Relaxed surfaces of TiNbPd8 (Amm2)

Miller indices refer to the conventional cell with roughly a = 3.9 Å, b = 3.9 Å, c = 19.4 Å. A slab's termination, or an adsorbate's site, needn't be the most stable one. Unless it was free, the lattice is the bulk crystal's, which may come from another functional.

A (001) slab with H added as an adsorbate (HNb2Pd16Ti2), relaxed in RPBE with the first 12 atoms held:
21
Lattice="3.9917 3.9906 0 -3.9917 3.9906 0 0 0 22.615" pbc="T T F"
Pd 0 1.995 6.192
Pd -1.996 3.991 6.191
Pd 1.996 3.991 6.191
Pd 0 5.986 6.192
Nb 0 0 8.034
Nb 0 3.991 8.034
Pd -1.996 1.995 8.104
Pd 1.996 1.995 8.104
Pd 0 1.995 10.055
Pd -1.996 3.991 10.054
Pd 1.996 3.991 10.054
Pd 0 5.986 10.055
Pd -1.996 1.995 12.037
Pd 1.996 1.995 11.996
Ti 0 0 12.148
Ti 0 3.991 12.148
Pd 0.006 1.995 13.925
Pd -1.996 3.997 13.925
Pd 1.996 3.984 13.925
Pd -0.005 5.986 13.925
H 1.992 1.995 14.329

A (001) slab with H added as an adsorbate (HNb2Pd16Ti2), relaxed in RPBE with the first 12 atoms held:
21
Lattice="3.9917 3.9906 0 -3.9917 3.9906 0 0 0 22.615" pbc="T T F"
Pd 0 1.995 6.179
Pd -1.996 3.991 6.179
Pd 1.996 3.991 6.179
Pd 0 5.986 6.179
Ti 0 0 7.911
Ti 0 3.991 7.911
Pd -1.996 1.995 8.086
Pd 1.996 1.995 8.086
Pd 0 1.995 10.06
Pd -1.996 3.991 10.061
Pd 1.996 3.991 10.061
Pd 0 5.986 10.06
Nb 0 0 12.027
Pd -1.996 1.995 11.978
Pd 1.996 1.995 12.041
Nb 0 3.991 12.027
Pd -0.009 1.995 13.925
Pd -1.996 3.982 13.925
Pd 1.996 3.999 13.925
Pd 0.009 5.986 13.925
H -1.996 1.995 14.361

A (001) slab with H added as an adsorbate (HNb2Pd16Ti2), relaxed in RPBE with the first 12 atoms held:
21
Lattice="3.9917 3.9906 0 -3.9917 3.9906 0 0 0 22.615" pbc="T T F"
Pd 0 1.995 6.179
Pd -1.996 3.991 6.179
Pd 1.996 3.991 6.179
Pd 0 5.986 6.179
Ti 0 0 7.911
Ti 0 3.991 7.911
Pd -1.996 1.995 8.086
Pd 1.996 1.995 8.086
Pd 0 1.995 10.06
Pd -1.996 3.991 10.061
Pd 1.996 3.991 10.061
Pd 0 5.986 10.06
Pd -1.969 1.995 11.991
Pd 1.969 1.995 11.991
Nb 0 4.011 12.117
Nb 0 7.961 12.117
Pd -1.996 3.991 13.942
Pd 1.996 3.991 13.942
Pd 0 5.986 13.938
Pd 0 1.995 13.955
H 0 1.995 15.562

A (001) slab with OH added as an adsorbate (HNb2OPd16Ti2), relaxed in RPBE with the first 12 atoms held:
22
Lattice="3.9917 3.9906 0 -3.9917 3.9906 0 0 0 22.615" pbc="T T F"
Pd 0 1.995 6.192
Pd -1.996 3.991 6.191
Pd 1.996 3.991 6.191
Pd 0 5.986 6.192
Nb 0 0 8.034
Nb 0 3.991 8.034
Pd -1.996 1.995 8.104
Pd 1.996 1.995 8.104
Pd 0 1.995 10.055
Pd -1.996 3.991 10.054
Pd 1.996 3.991 10.054
Pd 0 5.986 10.055
Pd 1.936 1.936 12.039
Pd -1.974 2.017 12.006
Ti -0.002 3.989 12.15
Ti 0.029 0.029 12.198
Pd 2.021 3.986 13.868
Pd -0.005 6.009 13.868
Pd 0.026 2.024 13.989
Pd -1.968 4.016 13.989
O -1.186 2.805 15.632
H -1.84 2.151 15.936

A (001) slab with OH added as an adsorbate (HNb2OPd16Ti2), relaxed in RPBE with the first 12 atoms held:
22
Lattice="3.9917 3.9906 0 -3.9917 3.9906 0 0 0 22.615" pbc="T T F"
Pd 0 1.995 6.179
Pd -1.996 3.991 6.179
Pd 1.996 3.991 6.179
Pd 0 5.986 6.179
Ti 0 0 7.911
Ti 0 3.991 7.911
Pd -1.996 1.995 8.086
Pd 1.996 1.995 8.086
Pd 0 1.995 10.06
Pd -1.996 3.991 10.061
Pd 1.996 3.991 10.061
Pd 0 5.986 10.06
Pd -2.04 2.04 12.032
Nb 0.005 3.986 12.044
Pd -1.982 5.972 11.988
Nb -3.965 3.965 12.109
Pd 0.003 1.971 13.885
Pd 2.019 3.988 13.885
Pd -1.949 3.972 13.972
Pd 0.018 5.941 13.971
O -1.103 5.095 15.674
H -1.755 5.746 15.987

A (001) slab with OH added as an adsorbate (HNb2OPd16Ti2), relaxed in RPBE with the first 12 atoms held:
22
Lattice="3.9917 3.9906 0 -3.9917 3.9906 0 0 0 22.615" pbc="T T F"
Pd 0 1.995 6.192
Pd -1.996 3.991 6.191
Pd 1.996 3.991 6.191
Pd 0 5.986 6.192
Nb 0 0 8.034
Nb 0 3.991 8.034
Pd -1.996 1.995 8.104
Pd 1.996 1.995 8.104
Pd 0 1.995 10.055
Pd -1.996 3.991 10.054
Pd 1.996 3.991 10.054
Pd 0 5.986 10.055
Pd -1.996 2.069 12.039
Pd -1.996 5.969 11.999
Ti -3.962 3.987 12.177
Ti -0.03 3.987 12.177
Pd 0.001 1.955 13.928
Pd 1.996 4.002 13.857
Pd -0.001 5.945 13.928
Pd -1.996 3.978 13.987
H 1.996 2.118 15.716
O -1.996 5.131 15.712
